Relaxed structures: R-3m PdCoO2(01-15) on Pnma Sr3GeO(010)

5 cells of PdCoO2(01-15) on 2 of Sr3GeO(010), with [50-5-1] along [10-1]; the film is strained by +1.1% and −0.7% in the plane and −0.1% along its normal. The learned potential PET-MAD placed the film on the substrate, for up to three pairs of terminations. DFT then relaxed up to 6 Å on each side of the interface, with the rest of the substrate held and the rest of the film rigid, and the same atoms of each slab alone.

The interface (30 Co, 20 Ge, 80 O, 30 Pd and 60 Sr atoms), relaxed in r2SCAN+rVV10:
220
Lattice="7.1166 7.1282 0 -7.1166 7.1282 0 0 0 50.4" pbc="T T F"
O -3.478 3.915 6.821
O 3.639 3.915 6.821
Sr -1.606 5 7.02
Sr -1.606 12.128 7.02
Sr -5.075 5.384 7.062
Sr 2.041 5.384 7.062
Sr -3.649 9.92 8.849
Sr 3.467 9.92 8.849
Sr -0.098 0.613 9.124
Ge -3.261 6.902 9.135
Ge 3.856 6.902 9.135
Sr -0.098 7.742 9.124
Ge 0.242 3.669 9.175
Ge 0.242 10.797 9.175
Sr -1.58 5.107 11.271
Sr -5.11 5.509 11.257
Sr 2.006 5.509 11.257
Sr -1.58 12.235 11.271
O 0.027 0.052 11.593
O 0.027 7.18 11.593
O -3.538 10.638 11.665
O 3.579 10.637 11.665
Sr 1.606 1.997 11.955
Sr -1.987 8.707 11.95
Sr 5.129 8.707 11.95
Sr 1.606 9.125 11.955
Ge -0.117 3.537 14.149
Sr -3.513 3.969 14.149
Sr 3.603 3.969 14.149
Sr 0.045 6.723 14.149
Ge -3.675 7.155 14.149
Ge 3.441 7.155 14.149
Ge -0.117 10.665 14.149
Sr 0.045 13.851 14.149
Sr 1.608 1.954 16.371
Sr -1.95 8.738 16.371
Sr 5.166 8.738 16.371
Sr 1.608 9.082 16.371
O 0 0 16.666
O -3.558 3.564 16.666
O 3.558 3.564 16.666
O 0 7.128 16.666
Sr -1.608 5.174 16.961
Sr -5.166 5.518 16.961
Sr 1.95 5.518 16.961
Sr -1.608 12.302 16.961
Sr -0.045 0.405 19.183
Ge 0.117 3.591 19.183
Ge -3.441 7.101 19.183
Ge 3.675 7.101 19.183
Sr -0.045 7.533 19.183
Sr -3.603 10.287 19.183
Sr 3.513 10.287 19.183
Ge 0.117 10.719 19.183
Sr -1.608 5.174 21.406
Sr -5.166 5.518 21.406
Sr 1.95 5.518 21.406
Sr -1.608 12.302 21.406
O 0 0 21.7
O -3.558 3.564 21.7
O 3.558 3.564 21.7
O 0 7.128 21.7
Sr 1.608 1.954 21.995
Sr -1.95 8.738 21.995
Sr 5.166 8.738 21.995
Sr 1.608 9.082 21.995
Ge -0.117 3.537 24.217
Sr -3.513 3.969 24.217
Sr 3.603 3.969 24.217
Sr 0.045 6.723 24.217
Ge -3.675 7.155 24.217
Ge 3.441 7.155 24.217
Ge -0.117 10.665 24.217
Sr 0.045 13.851 24.217
Sr 1.644 1.907 26.371
Sr 5.305 8.92 26.438
Sr -1.755 8.875 26.476
Sr 1.665 8.977 26.471
O -0.018 7.099 26.574
O -0.003 0.014 26.703
O 3.518 3.527 26.672
O 3.551 10.694 26.732
Sr 5.311 5.343 26.925
Sr -5.249 5.454 27.067
Sr 1.788 5.455 27.14
Sr -1.751 5.418 27.203
Ge -0.028 10.752 28.731
Ge -0.013 3.498 28.933
Ge 3.702 6.874 29.248
Sr -3.606 9.817 29.243
Sr 3.543 10 29.344
Sr -0.147 0.489 29.476
Ge -3.591 6.785 29.572
Sr 0.619 8.365 30.448
Sr -1.762 11.885 31.237
Sr 1.872 4.934 31.267
O 2.276 9.742 31.367
O -3.583 10.328 31.438
Sr -1.754 4.903 31.453
Pd 4.057 7.726 31.519
Pd -4.958 7.821 31.512
Sr 1.801 12.091 31.501
Pd -2.305 7.707 31.591
Pd 6.673 6.994 32.36
Pd 0.176 6.799 32.648
O -3.541 4.008 33.134
O 0.626 11.085 33.238
O -0.756 3.914 33.335
Co 2.139 9.85 33.293
O 2.021 3.983 33.385
Co -3.604 9.963 33.371
O -2.127 11.116 33.41
Co -2.189 2.705 33.468
Co 0.658 2.745 33.519
O 3.542 8.6 33.489
O -5.03 8.67 33.467
O -2.174 8.673 33.48
O 0.692 8.663 33.5
Co -0.747 9.899 33.519
O -0.766 1.517 33.609
Pd -3.598 5.577 34.399
Pd 0.677 12.714 34.415
Pd 2.048 5.603 34.487
Pd 4.957 5.614 34.487
Pd -0.827 5.49 34.556
O 2.094 9.75 35.228
O -2.188 2.604 35.329
O 0.681 2.582 35.346
O -3.605 9.719 35.26
O -0.762 9.704 35.331
Co -5.016 8.474 35.392
Co -2.193 8.474 35.394
Co 0.678 8.501 35.402
Co 3.509 8.499 35.401
Co -0.756 1.364 35.46
O -6.449 7.239 35.541
O -3.606 7.229 35.525
O 2.089 7.275 35.542
O -0.766 7.232 35.551
O 4.934 7.272 35.562
Pd 3.515 4.225 36.424
Pd -0.758 11.358 36.442
Pd 2.084 11.358 36.407
Pd -2.209 4.222 36.465
Pd 0.684 4.223 36.468
O -0.754 1.219 37.333
O -5.024 8.353 37.288
O -2.189 8.356 37.29
O 0.665 8.361 37.296
O 3.506 8.364 37.299
Co -6.446 7.109 37.428
Co -3.607 7.11 37.419
Co -0.762 7.121 37.426
Co 2.087 7.123 37.425
Co 4.93 7.119 37.434
O -5.028 5.867 37.55
O -2.186 5.877 37.561
O 0.665 5.881 37.562
O 3.509 5.875 37.55
O -0.76 13.003 37.559
Pd -0.759 2.871 38.435
Pd 2.088 2.871 38.435
Pd -2.182 9.999 38.435
Pd 0.665 9.999 38.435
Pd 3.511 9.999 38.435
O -6.452 6.98 39.308
O -3.606 6.98 39.308
O -0.759 6.98 39.308
O 2.088 6.98 39.308
O 4.934 6.98 39.308
Co -5.031 5.741 39.444
Co -2.185 5.741 39.444
Co 0.662 5.741 39.444
Co 3.509 5.741 39.444
Co -0.761 12.869 39.444
O -3.607 4.512 39.562
O -0.76 4.512 39.562
O 2.086 4.512 39.562
O -2.184 11.64 39.562
O 0.663 11.64 39.562
Pd 0.664 1.496 40.425
Pd -3.606 8.624 40.425
Pd -0.76 8.624 40.425
Pd 2.087 8.624 40.425
Pd 4.933 8.624 40.425
O -5.03 5.612 41.336
O -2.184 5.612 41.336
O 0.663 5.612 41.336
O 3.509 5.612 41.336
O -0.761 12.74 41.336
O -2.185 3.141 41.548
O 0.662 3.14 41.548
Co -3.609 4.371 41.469
Co -0.763 4.371 41.469
Co 2.084 4.371 41.469
O -3.608 10.269 41.548
O -0.761 10.269 41.548
O 2.085 10.269 41.548
Co -2.186 11.499 41.469
Co 0.661 11.499 41.469
Pd -5.032 7.314 42.405
Pd -2.185 7.314 42.405
Pd 0.662 7.314 42.405
Pd 3.508 7.314 42.405
Pd 6.355 7.314 42.405
O -3.609 4.136 43.324
O -0.762 4.136 43.324
O 2.084 4.136 43.324
O -2.185 11.264 43.324
O 0.661 11.264 43.324
Co -2.187 2.905 43.359
Co 0.659 2.905 43.359
Co -3.611 10.033 43.359
Co -0.764 10.033 43.359
Co 2.083 10.033 43.359
O -0.762 1.745 43.573
O -5.032 8.874 43.573
O -2.186 8.874 43.573
O 0.661 8.874 43.573
O 3.508 8.874 43.573

The strained slab of R-3m PdCoO2(01-15) alone (30 Co, 60 O and 30 Pd atoms), relaxed in r2SCAN+rVV10:
120
Lattice="7.1166 7.1282 0 -7.1166 7.1282 0 0 0 24" pbc="T T F"
Pd -5.022 6.848 6.504
Pd -2.176 6.848 6.503
Pd 0.671 6.848 6.503
Pd 3.518 6.848 6.503
Pd 6.364 6.848 6.504
O -3.6 3.968 7.197
O -0.754 3.968 7.197
O 2.093 3.968 7.197
O -2.177 11.096 7.197
O 0.669 11.096 7.197
O -0.754 1.53 7.431
Co -2.177 2.803 7.386
Co 0.669 2.803 7.386
O -5.024 8.658 7.431
O -2.177 8.658 7.431
O 0.669 8.658 7.431
O 3.516 8.658 7.431
Co -3.6 9.931 7.386
Co -0.754 9.931 7.386
Co 2.093 9.931 7.386
Pd -3.6 5.536 8.384
Pd -0.754 5.536 8.384
Pd 2.093 5.536 8.384
Pd 4.94 5.536 8.384
Pd 0.67 12.664 8.384
O -2.177 2.578 9.219
O 0.67 2.578 9.219
O -3.6 9.706 9.219
O -0.753 9.706 9.219
O 2.093 9.706 9.219
Co -0.753 1.342 9.331
Co -5.023 8.469 9.331
Co -2.177 8.47 9.331
Co 0.67 8.469 9.331
Co 3.517 8.47 9.33
O -6.447 7.224 9.465
O -3.6 7.225 9.465
O -0.754 7.224 9.465
O 2.093 7.224 9.465
O 4.94 7.224 9.465
Pd -2.176 4.214 10.354
Pd 0.67 4.214 10.354
Pd 3.517 4.214 10.354
Pd -0.753 11.342 10.354
Pd 2.094 11.342 10.354
O -0.753 1.208 11.219
O -5.023 8.336 11.219
O -2.176 8.336 11.219
O 0.671 8.336 11.219
O 3.517 8.336 11.219
Co -6.446 7.097 11.347
Co -3.599 7.097 11.347
Co -0.753 7.097 11.347
Co 2.094 7.097 11.347
Co 4.94 7.097 11.347
O -5.023 5.855 11.474
O -2.176 5.856 11.474
O 0.67 5.856 11.474
O 3.517 5.855 11.474
O -0.753 12.984 11.474
Pd -0.751 2.851 12.355
Pd 2.095 2.851 12.355
Pd -2.175 9.979 12.355
Pd 0.672 9.979 12.355
Pd 3.519 9.979 12.355
O -6.445 6.961 13.228
O -3.598 6.961 13.228
O -0.751 6.961 13.228
O 2.095 6.961 13.228
O 4.942 6.961 13.228
Co -5.024 5.721 13.364
Co -2.177 5.721 13.364
Co 0.669 5.721 13.364
Co 3.516 5.721 13.364
Co -0.754 12.849 13.364
O -3.599 4.492 13.482
O -0.753 4.492 13.482
O 2.094 4.492 13.482
O -2.176 11.62 13.482
O 0.67 11.62 13.482
Pd 0.671 1.476 14.345
Pd -3.599 8.604 14.345
Pd -0.752 8.604 14.345
Pd 2.094 8.604 14.345
Pd 4.941 8.604 14.345
O -5.023 5.592 15.256
O -2.176 5.592 15.256
O 0.67 5.592 15.256
O 3.517 5.592 15.256
O -0.753 12.72 15.256
Co -3.602 4.351 15.389
Co -0.755 4.351 15.389
Co 2.091 4.351 15.389
Co -2.179 11.479 15.389
Co 0.668 11.479 15.389
O -2.177 3.121 15.468
O 0.669 3.121 15.468
O -3.6 10.249 15.468
O -0.754 10.249 15.468
O 2.093 10.249 15.468
Pd -5.024 7.294 16.325
Pd -2.178 7.294 16.325
Pd 0.669 7.294 16.325
Pd 3.516 7.294 16.325
Pd 6.362 7.294 16.325
O -3.601 4.116 17.244
O -0.755 4.116 17.244
O 2.092 4.116 17.244
O -2.178 11.244 17.244
O 0.669 11.244 17.244
Co -2.18 2.885 17.279
Co 0.667 2.885 17.279
Co -3.603 10.014 17.279
Co -0.756 10.014 17.279
Co 2.09 10.014 17.279
O -0.755 1.726 17.493
O -5.025 8.854 17.493
O -2.178 8.854 17.493
O 0.668 8.854 17.493
O 3.515 8.854 17.493

The interface (30 Co, 20 Ge, 80 O, 30 Pd and 60 Sr atoms), relaxed in r2SCAN+rVV10:
220
Lattice="7.1166 7.1282 0 -7.1166 7.1282 0 0 0 50.4" pbc="T T F"
O -3.478 3.915 6.912
O 3.639 3.915 6.912
Sr -1.606 5 7.11
Sr -1.606 12.128 7.11
Sr -5.075 5.384 7.153
Sr 2.041 5.384 7.153
Sr -3.649 9.92 8.939
Sr 3.467 9.92 8.939
Sr -0.098 0.613 9.215
Ge -3.261 6.902 9.226
Ge 3.856 6.902 9.226
Sr -0.098 7.742 9.215
Ge 0.242 3.669 9.266
Ge 0.242 10.797 9.266
Sr -5.11 5.509 11.347
Sr 2.006 5.509 11.347
Sr -1.58 5.107 11.361
Sr -1.58 12.235 11.361
O 0.027 0.052 11.683
O 0.027 7.18 11.683
O -3.538 10.638 11.755
O 3.579 10.637 11.755
Sr 1.606 1.997 12.045
Sr -1.987 8.707 12.041
Sr 5.129 8.707 12.041
Sr 1.606 9.125 12.045
Ge -0.117 3.537 14.239
Sr -3.513 3.969 14.239
Sr 3.603 3.969 14.239
Sr 0.045 6.723 14.239
Ge -3.675 7.155 14.239
Ge 3.441 7.155 14.239
Ge -0.117 10.665 14.239
Sr 0.045 13.851 14.239
Sr 1.608 1.954 16.462
Sr -1.95 8.738 16.462
Sr 5.166 8.738 16.462
Sr 1.608 9.082 16.462
O 0 0 16.756
O -3.558 3.564 16.756
O 3.558 3.564 16.756
O 0 7.128 16.756
Sr -1.608 5.174 17.051
Sr -5.166 5.518 17.051
Sr 1.95 5.518 17.051
Sr -1.608 12.302 17.051
Sr -0.045 0.405 19.273
Ge 0.117 3.591 19.273
Ge -3.441 7.101 19.273
Ge 3.675 7.101 19.273
Sr -0.045 7.533 19.273
Sr -3.603 10.287 19.273
Sr 3.513 10.287 19.273
Ge 0.117 10.719 19.273
Sr -1.608 5.174 21.496
Sr -5.166 5.518 21.496
Sr 1.95 5.518 21.496
Sr -1.608 12.302 21.496
O 0 0 21.791
O -3.558 3.564 21.791
O 3.558 3.564 21.791
O 0 7.128 21.791
Sr 1.608 1.954 22.085
Sr -1.95 8.738 22.085
Sr 5.166 8.738 22.085
Sr 1.608 9.082 22.085
Ge -0.117 3.537 24.308
Sr -3.513 3.969 24.308
Sr 3.603 3.969 24.308
Sr 0.045 6.723 24.308
Ge -3.675 7.155 24.308
Ge 3.441 7.155 24.308
Ge -0.117 10.665 24.308
Sr 0.045 13.851 24.308
Sr 5.322 8.893 26.55
Sr 1.69 8.967 26.54
Sr 1.707 1.879 26.585
O 3.532 3.568 26.642
Sr -1.811 8.938 26.62
O -0.014 7.126 26.771
O 7.086 7.124 26.765
O 3.536 10.695 26.81
Sr 5.279 5.345 27.127
Sr 1.839 5.388 27.147
Sr -5.354 5.417 27.211
Sr -1.759 5.37 27.204
Ge -0.09 10.632 28.849
Ge 0.078 3.499 28.86
Ge 3.572 6.995 29.316
Sr 3.537 10.046 29.444
Ge -3.554 6.428 29.727
Sr -0.238 0.689 29.847
Sr 0.162 7.833 29.855
Sr -3.628 9.285 30.264
Sr 1.897 4.947 31.211
Sr -1.921 12.032 31.221
Sr -1.412 4.555 31.478
Sr 1.391 11.687 31.467
O -3.57 3.887 31.564
O 3.527 3.622 32.114
O -0.717 1.535 32.305
O -5.052 8.618 32.267
O -2.123 8.62 32.265
O 0.658 8.665 32.31
O 3.525 8.643 32.431
Co -3.585 7.394 32.471
O 0.61 6.2 32.644
Co 2.123 7.511 32.58
Co 4.933 7.505 32.564
O -0.669 13.328 32.642
O 3.529 6.23 32.653
Co -6.396 7.501 32.675
Co -0.781 7.501 32.678
O -5.005 6.246 32.784
O -2.167 6.244 32.783
Pd 2.053 3.02 33.574
Pd -2.115 10.144 33.58
Pd 3.53 10.212 33.58
Pd -0.698 3.022 33.68
Pd 0.638 10.159 33.675
Co 3.53 6.005 34.543
O -6.446 7.242 34.529
O -0.728 7.241 34.531
O 2.101 7.245 34.454
O 4.958 7.248 34.45
O -3.586 7.291 34.499
Co -4.997 6.038 34.623
Co -2.176 6.037 34.623
Co 0.682 6.007 34.584
Co -0.74 13.138 34.582
O 2.098 4.741 34.691
O -3.587 4.783 34.716
O -0.742 4.755 34.733
O -2.155 11.869 34.692
O 0.684 11.886 34.732
Pd 0.703 1.747 35.633
Pd -0.76 8.875 35.633
Pd 2.126 8.871 35.607
Pd 4.931 8.869 35.609
Pd -3.587 8.875 35.65
O 3.529 5.879 36.449
O -5.009 5.868 36.5
O -2.165 5.868 36.501
O 0.689 5.876 36.465
O -0.747 13.005 36.464
Co -3.587 4.634 36.609
Co -0.739 4.636 36.607
Co 2.11 4.638 36.593
Co -2.168 11.767 36.593
Co 0.68 11.765 36.607
O -2.166 3.39 36.733
O 0.691 3.398 36.734
O -3.587 10.53 36.74
O -0.749 10.527 36.734
O 2.107 10.519 36.732
Pd -5.009 7.516 37.609
Pd -2.163 7.516 37.609
Pd 0.684 7.516 37.609
Pd 3.53 7.516 37.609
Pd 6.377 7.516 37.609
O -3.587 4.501 38.49
O -0.74 4.501 38.49
O 2.107 4.501 38.49
O -2.163 11.629 38.49
O 0.683 11.629 38.49
Co -2.166 3.261 38.616
Co 0.681 3.261 38.616
Co -3.589 10.389 38.616
Co -0.742 10.389 38.616
Co 2.104 10.389 38.616
O -0.742 2.023 38.749
O -5.012 9.151 38.749
O -2.165 9.151 38.749
O 0.681 9.151 38.749
O 3.528 9.151 38.749
Pd -3.587 6.144 39.609
Pd -0.74 6.144 39.609
Pd 2.106 6.144 39.609
Pd 4.953 6.144 39.609
Pd 0.683 13.272 39.609
O -2.164 3.132 40.497
O 0.682 3.132 40.497
O -3.588 10.26 40.497
O -0.741 10.26 40.497
O 2.105 10.26 40.497
Co -0.743 1.89 40.637
Co -5.013 9.018 40.637
Co -2.166 9.018 40.637
Co 0.68 9.018 40.637
Co 3.527 9.018 40.637
O -6.435 7.777 40.756
O -3.589 7.777 40.756
O -0.742 7.777 40.756
O 2.104 7.777 40.756
O 4.951 7.777 40.756
Pd -2.167 4.829 41.581
Pd 0.68 4.829 41.581
Pd 3.526 4.829 41.581
Pd -0.743 11.957 41.581
Pd 2.103 11.957 41.581
O -0.744 1.699 42.535
O -5.014 8.827 42.535
O -2.167 8.827 42.535
O 0.679 8.827 42.535
O 3.526 8.827 42.535
Co -6.439 7.554 42.595
Co -3.592 7.554 42.595
Co -0.745 7.554 42.595
Co 2.101 7.554 42.595
Co 4.948 7.554 42.595
O -5.015 6.391 42.796
O -2.169 6.391 42.796
O 0.678 6.391 42.796
O 3.525 6.391 42.796
O 6.371 6.391 42.796
Pd -0.74 3.506 43.455
Pd 2.107 3.506 43.455
Pd -2.163 10.634 43.455
Pd 0.684 10.634 43.455
Pd 3.53 10.634 43.455

The strained slab of R-3m PdCoO2(01-15) alone (30 Co, 60 O and 30 Pd atoms), relaxed in r2SCAN+rVV10:
120
Lattice="7.1166 7.1282 0 -7.1166 7.1282 0 0 0 24" pbc="T T F"
O -0.74 1.483 6.529
O -5.01 8.611 6.529
O -2.163 8.611 6.529
O 0.683 8.611 6.529
O 3.53 8.611 6.529
Co -6.433 7.445 6.721
Co -3.586 7.445 6.721
Co -0.74 7.445 6.721
Co 2.107 7.445 6.721
Co 4.954 7.444 6.721
O -5.009 6.202 6.761
O -2.163 6.202 6.761
O 0.684 6.202 6.761
O 3.53 6.202 6.761
O -0.739 13.33 6.761
Pd -0.739 3.054 7.679
Pd 2.107 3.054 7.679
Pd -2.163 10.182 7.679
Pd 0.684 10.182 7.679
Pd 3.53 10.182 7.679
O -6.432 7.237 8.539
O -3.586 7.237 8.539
O -0.739 7.238 8.538
O 2.107 7.237 8.539
O 4.954 7.238 8.539
Co -5.009 6 8.618
Co -2.162 6 8.618
Co 0.684 6 8.618
Co 3.531 6 8.618
Co -0.739 13.129 8.618
O -3.586 4.755 8.754
O -0.739 4.755 8.754
O 2.107 4.755 8.754
O -2.162 11.883 8.754
O 0.684 11.883 8.754
Pd 0.685 1.744 9.656
Pd -3.585 8.872 9.656
Pd -0.739 8.872 9.656
Pd 2.108 8.872 9.656
Pd 4.955 8.872 9.656
O -5.008 5.862 10.522
O -2.162 5.862 10.522
O 0.685 5.862 10.522
O 3.531 5.862 10.522
O -0.738 12.99 10.522
Co -3.585 4.629 10.635
Co -0.739 4.63 10.635
Co 2.108 4.629 10.635
Co -2.162 11.758 10.635
Co 0.685 11.758 10.635
O -2.162 3.385 10.77
O 0.684 3.385 10.77
O -3.585 10.513 10.77
O -0.739 10.513 10.77
O 2.108 10.513 10.77
Pd -5.007 7.502 11.646
Pd -2.16 7.502 11.646
Pd 0.686 7.502 11.646
Pd 3.533 7.502 11.646
Pd 6.38 7.502 11.646
O -3.584 4.486 12.527
O -0.738 4.486 12.527
O 2.109 4.486 12.527
O -2.161 11.615 12.527
O 0.686 11.615 12.527
Co -2.163 3.247 12.652
Co 0.683 3.247 12.652
Co -3.587 10.375 12.652
Co -0.74 10.375 12.652
Co 2.107 10.375 12.652
O -0.739 2.009 12.786
O -5.009 9.137 12.786
O -2.163 9.137 12.786
O 0.684 9.137 12.786
O 3.531 9.137 12.786
Pd -3.584 6.13 13.646
Pd -0.738 6.13 13.646
Pd 2.109 6.13 13.646
Pd 4.955 6.13 13.646
Pd 0.685 13.258 13.646
O -2.162 3.117 14.534
O 0.685 3.117 14.534
O -3.585 10.245 14.534
O -0.739 10.245 14.534
O 2.108 10.245 14.534
Co -0.741 1.876 14.674
Co -5.01 9.004 14.674
Co -2.164 9.004 14.674
Co 0.683 9.004 14.674
Co 3.529 9.004 14.674
O -6.433 7.762 14.793
O -3.586 7.762 14.793
O -0.74 7.762 14.793
O 2.107 7.762 14.793
O 4.954 7.762 14.793
Pd -2.164 4.815 15.617
Pd 0.682 4.815 15.617
Pd 3.529 4.815 15.617
Pd -0.741 11.943 15.617
Pd 2.106 11.943 15.617
O -0.742 1.685 16.572
Co -6.436 7.54 16.632
Co -3.589 7.54 16.632
Co -0.743 7.54 16.632
Co 2.104 7.54 16.632
Co 4.95 7.54 16.632
O -5.012 8.813 16.572
O -2.165 8.813 16.572
O 0.682 8.813 16.572
O 3.528 8.813 16.572
O -5.013 6.377 16.833
O -2.166 6.377 16.833
O 0.68 6.377 16.833
O 3.527 6.377 16.833
O -0.743 13.505 16.833
Pd -0.737 3.491 17.491
Pd 2.109 3.491 17.491
Pd -2.16 10.619 17.491
Pd 0.686 10.619 17.491
Pd 3.533 10.619 17.491
